Relaxed structures from a DFT study of interstitial C at the 30° Shockley partial in Si (Fd-3m)

They can include metastable forms and reference structures, such as a clean host or a free molecule. Learned potentials proposed many of the starting structures, and made any amorphous part.

The defect in the perfect supercell (CSi576, charge -2), relaxed in r2SCAN:
577
Lattice="20.0042 -18.8602 0 20.0042 18.8602 0 0 0 15.3993" pbc="T T T"
Si 24.445 -12.574 -0.001
Si 11.106 -10.205 0.002
Si 24.453 -10.217 -0.002
Si 13.335 -9.438 0
Si 19.998 -9.448 -0.001
Si 13.338 -7.079 0.001
Si 20.003 -7.088 -0.001
Si 8.891 -6.281 0.002
Si 15.56 -6.294 0
Si 22.226 -6.297 -0.001
Si 35.625 -4.004 0.036
Si 8.894 -3.925 0.002
Si 15.56 -3.936 0
Si 22.227 -3.939 -0.001
Si 17.782 -3.15 0
Si 4.455 -3.143 0.002
Si 11.117 -3.143 0.001
Si 24.45 -3.148 -0.001
Si 4.459 -0.785 0.004
Si 11.115 -0.785 0.001
Si 17.777 -0.792 -0.001
Si 24.433 -0.79 0
Si 31.006 -0.761 0.037
Si 37.89 -0.826 0.05
Si 0.068 -0.015 0.027
Si 6.676 0.004 0.002
Si 13.336 0 0
Si 19.998 -0.007 -0.001
Si 26.649 0.003 0.004
Si 6.668 2.362 0.001
Si 13.333 2.358 0
Si 19.997 2.351 -0.001
Si 26.654 2.36 0.002
Si 8.89 3.148 0
Si 15.555 3.143 -0.001
Si 22.219 3.138 -0.001
Si 28.873 3.154 0.005
Si 8.892 5.507 0
Si 15.557 5.501 -0.001
Si 22.222 5.496 -0.001
Si 28.882 5.51 0.002
Si 17.782 6.279 0
Si 24.443 6.286 0
Si 31.102 6.303 0.004
Si 17.786 8.634 0.002
Si 24.448 8.643 0
Si 20.008 9.422 0
Si 26.669 9.433 0.001
Si 20.014 11.778 0.001
Si 26.674 11.79 0.001
Si 15.596 12.521 0.023
Si 22.234 12.569 0.001
Si 22.24 14.927 0.002
Si 17.828 15.681 0.033
Si 33.142 0.147 0.14
Si 33.258 2.463 0.059
Si 18.883 -15.735 1.918
Si 18.886 -13.377 1.921
Si 25.56 -13.359 1.924
Si 14.443 -12.591 1.919
Si 21.11 -12.585 1.923
Si 14.448 -10.231 1.922
Si 21.115 -10.227 1.924
Si 27.788 -10.211 1.923
Si 9.997 -9.421 1.928
Si 16.67 -9.444 1.923
Si 23.338 -9.436 1.923
Si 30.01 -9.421 1.922
Si 10.002 -7.066 1.926
Si 16.672 -7.085 1.924
Si 23.343 -7.078 1.923
Si 30.016 -7.062 1.92
Si 12.228 -6.29 1.925
Si 18.894 -6.298 1.924
Si 25.567 -6.287 1.921
Si 32.239 -6.273 1.918
Si 5.564 -3.927 1.927
Si 12.229 -3.932 1.925
Si 18.893 -3.939 1.924
Si 25.569 -3.929 1.921
Si 32.237 -3.913 1.916
Si 21.115 -3.152 1.924
Si 7.785 -3.137 1.926
Si 14.451 -3.148 1.925
Si 27.792 -3.137 1.918
Si 34.462 -3.141 1.896
Si 1.154 -0.797 1.948
Si 7.786 -0.781 1.927
Si 14.447 -0.789 1.924
Si 21.106 -0.795 1.924
Si 27.733 -0.779 1.945
Si 34.442 -0.778 1.884
Si 3.363 -0.003 1.94
Si 10.007 0.002 1.927
Si 16.666 -0.004 1.923
Si 23.325 -0.005 1.926
Si 36.678 -0.011 1.9
Si 36.661 2.345 1.918
Si 3.331 2.354 1.924
Si 10.002 2.361 1.925
Si 16.665 2.354 1.924
Si 23.327 2.352 1.925
Si 29.972 2.377 1.94
Si 5.553 3.144 1.925
Si 12.223 3.147 1.925
Si 18.887 3.137 1.924
Si 25.546 3.144 1.927
Si 12.224 5.505 1.924
Si 18.89 5.493 1.925
Si 25.552 5.501 1.925
Si 7.779 6.291 1.924
Si 14.446 6.291 1.923
Si 21.111 6.281 1.924
Si 27.773 6.293 1.927
Si 14.45 8.649 1.923
Si 21.117 8.638 1.925
Si 27.779 8.65 1.926
Si 16.682 9.407 1.937
Si 23.338 9.429 1.925
Si 16.694 11.755 1.945
Si 23.343 11.786 1.926
Si 18.913 12.551 1.937
Si 25.564 12.576 1.926
Si 18.929 14.903 1.944
Si 21.142 15.706 1.937
Si 29.935 0.019 1.96
Si 32.173 3.219 1.975
Si 32.2 5.555 1.952
Si 19.997 -16.511 3.848
Si 22.221 -15.724 3.85
Si 15.552 -13.37 3.849
Si 22.223 -13.366 3.85
Si 17.777 -12.586 3.848
Si 24.446 -12.576 3.85
Si 17.78 -10.228 3.85
Si 24.451 -10.218 3.849
Si 13.336 -9.437 3.849
Si 20.003 -9.44 3.85
Si 26.674 -9.429 3.849
Si 13.339 -7.078 3.85
Si 20.006 -7.082 3.849
Si 26.677 -7.071 3.848
Si 8.892 -6.276 3.848
Si 15.561 -6.295 3.85
Si 22.229 -6.294 3.849
Si 28.901 -6.281 3.846
Si 8.897 -3.921 3.849
Si 15.561 -3.937 3.85
Si 22.228 -3.937 3.848
Si 28.899 -3.923 3.847
Si 35.564 -3.916 3.838
Si 17.782 -3.151 3.85
Si 24.45 -3.147 3.848
Si 31.122 -3.135 3.844
Si 11.119 -0.785 3.85
Si 17.773 -0.793 3.848
Si 31.108 -0.777 3.845
Si 37.776 -0.792 3.84
Si 13.339 0 3.85
Si 19.993 -0.009 3.847
Si 33.339 0.001 3.829
Si 19.995 2.347 3.847
Si 13.334 2.358 3.85
Si 33.325 2.365 3.847
Si 15.555 3.143 3.849
Si 22.215 3.137 3.847
Si 35.554 3.133 3.846
Si 8.891 5.505 3.85
Si 15.556 5.501 3.849
Si 22.221 5.494 3.847
Si 11.113 6.292 3.849
Si 24.441 6.286 3.848
Si 24.449 8.643 3.848
Si 11.116 8.651 3.848
Si 13.339 9.437 3.848
Si 26.669 9.435 3.849
Si 13.341 11.796 3.846
Si 26.676 11.791 3.849
Si 15.565 12.58 3.845
Si 17.79 15.71 3.845
Si 20.002 18.851 3.847
Si 11.103 -10.19 3.862
Si 4.46 -3.144 3.856
Si 11.12 -3.143 3.851
Si 4.466 -0.786 3.862
Si 24.423 -0.79 3.858
Si 6.682 0.004 3.857
Si 26.636 0.003 3.865
Si 6.668 2.361 3.851
Si 26.65 2.361 3.856
Si 8.89 3.147 3.85
Si 28.868 3.155 3.86
Si 28.881 5.513 3.856
Si 17.783 6.273 3.854
Si 31.096 6.322 3.87
Si 17.788 8.627 3.859
Si 20.01 9.417 3.855
Si 20.018 11.772 3.859
Si 22.238 12.567 3.855
Si 22.246 14.924 3.859
Si 18.886 -15.728 5.776
Si 18.888 -13.37 5.776
Si 25.559 -13.36 5.776
Si 14.442 -12.58 5.776
Si 21.112 -12.582 5.776
Si 14.446 -10.223 5.776
Si 21.115 -10.224 5.776
Si 27.786 -10.213 5.774
Si 9.989 -9.4 5.776
Si 16.67 -9.441 5.776
Si 23.338 -9.435 5.775
Si 9.999 -7.052 5.776
Si 16.672 -7.083 5.776
Si 23.341 -7.077 5.775
Si 30.011 -7.066 5.774
Si 12.229 -6.29 5.776
Si 18.895 -6.296 5.775
Si 25.564 -6.288 5.774
Si 32.234 -6.278 5.773
Si 5.573 -3.93 5.776
Si 12.23 -3.932 5.776
Si 18.894 -3.939 5.775
Si 25.563 -3.93 5.774
Si 32.232 -3.919 5.773
Si 21.115 -3.152 5.775
Si 7.791 -3.138 5.776
Si 14.452 -3.148 5.776
Si 27.784 -3.141 5.774
Si 34.457 -3.137 5.773
Si 1.108 -0.789 5.776
Si 7.797 -0.782 5.776
Si 14.447 -0.79 5.775
Si 21.095 -0.795 5.774
Si 27.773 -0.783 5.773
Si 34.438 -0.776 5.774
Si 3.335 -0.002 5.776
Si 10.015 0.003 5.776
Si 16.667 -0.005 5.775
Si 23.307 -0.004 5.774
Si 29.999 0.005 5.773
Si 36.671 -0.009 5.775
Si 36.664 2.349 5.775
Si 3.331 2.355 5.776
Si 10.003 2.361 5.775
Si 16.665 2.353 5.774
Si 23.319 2.353 5.774
Si 29.992 2.364 5.774
Si 5.554 3.143 5.776
Si 12.224 3.147 5.775
Si 18.888 3.13 5.774
Si 25.536 3.148 5.774
Si 32.218 3.145 5.775
Si 12.224 5.505 5.774
Si 18.894 5.483 5.774
Si 25.547 5.505 5.774
Si 32.219 5.507 5.775
Si 7.778 6.289 5.775
Si 14.447 6.29 5.774
Si 21.113 6.275 5.774
Si 27.767 6.299 5.774
Si 14.449 8.649 5.774
Si 21.122 8.63 5.774
Si 27.777 8.655 5.775
Si 10.004 9.436 5.774
Si 16.672 9.431 5.774
Si 23.341 9.424 5.774
Si 16.671 11.793 5.773
Si 23.35 11.781 5.775
Si 18.898 12.57 5.774
Si 25.569 12.574 5.775
Si 18.896 14.929 5.775
Si 21.121 15.713 5.775
Si 19.997 -16.511 7.704
Si 22.221 -15.724 7.702
Si 15.552 -13.37 7.702
Si 22.223 -13.366 7.702
Si 17.777 -12.587 7.704
Si 24.446 -12.576 7.701
Si 11.103 -10.191 7.69
Si 17.78 -10.228 7.702
Si 24.45 -10.218 7.701
Si 13.336 -9.437 7.703
Si 20.003 -9.44 7.702
Si 26.674 -9.429 7.7
Si 13.339 -7.079 7.702
Si 20.006 -7.082 7.701
Si 26.677 -7.071 7.7
Si 8.891 -6.276 7.704
Si 15.562 -6.295 7.702
Si 22.229 -6.294 7.701
Si 28.9 -6.281 7.701
Si 8.896 -3.921 7.704
Si 15.561 -3.937 7.701
Si 22.228 -3.937 7.701
Si 28.899 -3.923 7.7
Si 35.564 -3.917 7.709
Si 17.782 -3.151 7.701
Si 4.459 -3.144 7.696
Si 11.12 -3.143 7.702
Si 24.45 -3.147 7.7
Si 31.122 -3.135 7.703
Si 4.465 -0.786 7.691
Si 11.119 -0.785 7.702
Si 17.773 -0.793 7.701
Si 24.423 -0.79 7.69
Si 31.107 -0.777 7.702
Si 37.775 -0.792 7.71
Si 6.682 0.004 7.695
Si 13.339 0 7.701
Si 19.993 -0.01 7.702
Si 26.635 0.002 7.682
Si 33.338 0.001 7.718
Si 19.995 2.347 7.7
Si 6.668 2.361 7.701
Si 13.334 2.358 7.7
Si 26.65 2.361 7.692
Si 33.325 2.365 7.702
Si 8.89 3.147 7.7
Si 15.555 3.143 7.7
Si 22.215 3.137 7.7
Si 35.554 3.133 7.704
Si 28.868 3.155 7.688
Si 8.89 5.505 7.7
Si 15.556 5.5 7.699
Si 22.221 5.494 7.7
Si 28.88 5.513 7.693
Si 11.113 6.292 7.7
Si 17.783 6.273 7.693
Si 24.441 6.286 7.7
Si 31.096 6.32 7.68
Si 17.788 8.627 7.688
Si 24.449 8.643 7.701
Si 11.116 8.651 7.7
Si 13.339 9.437 7.7
Si 20.01 9.417 7.693
Si 26.669 9.435 7.701
Si 13.341 11.796 7.701
Si 20.018 11.772 7.689
Si 26.676 11.792 7.702
Si 15.565 12.58 7.702
Si 22.237 12.567 7.695
Si 22.245 14.924 7.691
Si 17.79 15.71 7.704
Si 20.001 18.851 7.704
Si 18.883 -15.735 9.633
Si 18.886 -13.377 9.631
Si 25.56 -13.359 9.627
Si 14.443 -12.592 9.633
Si 21.109 -12.585 9.629
Si 14.447 -10.232 9.629
Si 21.115 -10.227 9.627
Si 27.788 -10.211 9.626
Si 9.997 -9.421 9.624
Si 16.67 -9.445 9.629
Si 23.338 -9.436 9.627
Si 30.01 -9.421 9.626
Si 10.002 -7.066 9.626
Si 16.672 -7.085 9.627
Si 23.343 -7.078 9.626
Si 30.016 -7.062 9.627
Si 12.228 -6.29 9.626
Si 18.894 -6.298 9.627
Si 25.567 -6.287 9.627
Si 32.239 -6.274 9.629
Si 5.564 -3.927 9.625
Si 12.229 -3.932 9.627
Si 18.893 -3.939 9.626
Si 25.569 -3.93 9.627
Si 32.237 -3.914 9.631
Si 21.115 -3.153 9.625
Si 7.785 -3.137 9.626
Si 14.451 -3.148 9.626
Si 27.791 -3.137 9.629
Si 1.152 -0.797 9.604
Si 7.785 -0.78 9.625
Si 14.447 -0.789 9.626
Si 21.106 -0.795 9.624
Si 27.732 -0.78 9.601
Si 3.362 -0.003 9.612
Si 10.007 0.002 9.625
Si 16.666 -0.004 9.626
Si 23.325 -0.005 9.622
Si 29.933 0.019 9.586
Si 36.661 2.344 9.633
Si 3.331 2.354 9.628
Si 10.002 2.361 9.626
Si 16.665 2.354 9.624
Si 23.326 2.352 9.623
Si 29.972 2.377 9.609
Si 5.553 3.144 9.626
Si 12.223 3.147 9.625
Si 18.887 3.137 9.624
Si 25.546 3.144 9.621
Si 32.174 3.217 9.577
Si 12.224 5.505 9.625
Si 18.89 5.493 9.622
Si 25.552 5.501 9.623
Si 32.2 5.553 9.599
Si 7.779 6.29 9.626
Si 14.446 6.291 9.624
Si 21.112 6.281 9.623
Si 27.773 6.293 9.621
Si 14.45 8.649 9.624
Si 21.117 8.638 9.622
Si 27.779 8.65 9.624
Si 16.682 9.406 9.61
Si 23.338 9.428 9.624
Si 16.694 11.754 9.602
Si 23.343 11.786 9.624
Si 18.913 12.551 9.612
Si 25.564 12.576 9.625
Si 18.928 14.903 9.606
Si 21.142 15.706 9.614
Si 34.462 -3.141 9.65
Si 34.441 -0.779 9.663
Si 36.676 -0.012 9.65
Si 33.138 0.142 11.408
Si 11.106 -10.205 11.55
Si 35.625 -4.004 11.51
Si 4.455 -3.143 11.55
Si 24.449 -3.148 11.549
Si 4.458 -0.785 11.548
Si 17.777 -0.792 11.55
Si 24.433 -0.79 11.547
Si 31.003 -0.763 11.508
Si 37.887 -0.825 11.503
Si 0.067 -0.015 11.526
Si 19.998 -0.007 11.549
Si 26.649 0.003 11.543
Si 13.333 2.358 11.55
Si 19.997 2.351 11.549
Si 26.654 2.36 11.546
Si 33.258 2.458 11.492
Si 15.555 3.143 11.549
Si 22.219 3.139 11.548
Si 28.872 3.154 11.543
Si 15.557 5.501 11.549
Si 22.222 5.496 11.548
Si 28.882 5.51 11.546
Si 17.782 6.279 11.547
Si 24.443 6.286 11.548
Si 31.102 6.302 11.546
Si 17.787 8.633 11.545
Si 24.448 8.643 11.549
Si 20.009 9.422 11.548
Si 26.669 9.433 11.549
Si 20.014 11.778 11.548
Si 26.674 11.79 11.55
Si 15.596 12.521 11.523
Si 22.234 12.569 11.549
Si 22.24 14.926 11.549
Si 17.828 15.681 11.517
Si 19.994 -16.524 11.56
Si 22.214 -15.725 11.555
Si 15.549 -13.408 11.56
Si 22.222 -13.37 11.554
Si 17.767 -12.605 11.559
Si 24.445 -12.575 11.552
Si 17.777 -10.242 11.555
Si 24.453 -10.218 11.552
Si 13.335 -9.438 11.552
Si 19.998 -9.448 11.552
Si 26.677 -9.424 11.552
Si 13.338 -7.079 11.551
Si 20.003 -7.088 11.552
Si 26.686 -7.066 11.553
Si 8.891 -6.281 11.55
Si 15.56 -6.294 11.551
Si 22.226 -6.297 11.551
Si 28.911 -6.268 11.554
Si 8.894 -3.925 11.55
Si 15.56 -3.936 11.551
Si 22.227 -3.939 11.55
Si 28.923 -3.911 11.557
Si 17.782 -3.15 11.55
Si 11.117 -3.143 11.551
Si 31.152 -3.111 11.565
Si 11.115 -0.785 11.551
Si 6.676 0.004 11.55
Si 13.336 0 11.55
Si 6.668 2.362 11.551
Si 8.89 3.148 11.551
Si 35.528 3.083 11.566
Si 8.892 5.507 11.55
Si 11.114 6.295 11.55
Si 11.12 8.654 11.55
Si 13.34 9.443 11.551
Si 13.355 11.803 11.552
Si 18.795 -15.831 13.475
Si 18.857 -13.445 13.476
Si 25.568 -13.351 13.475
Si 14.439 -12.591 13.475
Si 21.081 -12.617 13.476
Si 14.445 -10.231 13.475
Si 21.102 -10.25 13.475
Si 27.806 -10.192 13.474
Si 9.996 -9.421 13.475
Si 16.668 -9.444 13.475
Si 23.328 -9.447 13.475
Si 30.033 -9.387 13.473
Si 10.001 -7.066 13.475
Si 16.671 -7.085 13.475
Si 23.337 -7.087 13.475
Si 30.066 -7.013 13.473
Si 12.227 -6.29 13.475
Si 18.893 -6.298 13.475
Si 25.561 -6.291 13.474
Si 32.301 -6.177 13.473
Si 5.564 -3.928 13.475
Si 12.228 -3.932 13.475
Si 18.893 -3.939 13.475
Si 25.565 -3.932 13.473
Si 32.395 -3.775 13.473
Si 21.115 -3.151 13.474
Si 7.785 -3.14 13.476
Si 14.45 -3.147 13.475
Si 27.787 -3.137 13.473
Si 34.741 -3.113 13.472
C 35.321 -1.41 13.479
Si 1.138 -0.794 13.475
Si 7.785 -0.782 13.476
Si 14.447 -0.789 13.475
Si 21.107 -0.793 13.474
Si 27.752 -0.779 13.473
Si 36.761 -0.326 13.477
Si 34.058 -0.178 13.473
Si 3.353 -0.002 13.476
Si 10.006 0.002 13.475
Si 16.667 -0.004 13.474
Si 23.325 -0.004 13.473
Si 29.961 0.022 13.473
Si 36.544 2.107 13.475
Si 3.335 2.357 13.476
Si 10.002 2.36 13.475
Si 16.666 2.354 13.474
Si 23.328 2.354 13.473
Si 29.974 2.377 13.474
Si 5.557 3.15 13.476
Si 12.223 3.146 13.475
Si 18.888 3.137 13.473
Si 25.547 3.144 13.473
Si 32.191 3.169 13.475
Si 12.225 5.504 13.474
Si 18.891 5.494 13.473
Si 25.552 5.502 13.474
Si 32.207 5.519 13.475
Si 7.788 6.304 13.475
Si 14.447 6.29 13.473
Si 21.113 6.281 13.473
Si 27.774 6.292 13.474
Si 14.452 8.648 13.473
Si 21.117 8.637 13.473
Si 27.779 8.649 13.475
Si 16.68 9.418 13.473
Si 23.338 9.428 13.474
Si 16.688 11.768 13.473
Si 23.343 11.785 13.475
Si 18.906 12.565 13.474
Si 25.564 12.575 13.475
Si 18.91 14.921 13.474
Si 21.13 15.709 13.475
Si 19.993 -16.523 15.391
Si 22.214 -15.725 15.397
Si 15.549 -13.407 15.391
Si 22.223 -13.369 15.397
Si 17.767 -12.605 15.393
Si 17.777 -10.242 15.396
Si 26.677 -9.423 15.397
Si 26.686 -7.065 15.395
Si 28.912 -6.268 15.392
Si 28.924 -3.91 15.389
Si 31.152 -3.11 15.381
Si 35.528 3.084 15.384
Si 11.114 6.295 15.397
Si 11.12 8.654 15.397
Si 13.34 9.443 15.395
Si 13.355 11.803 15.394
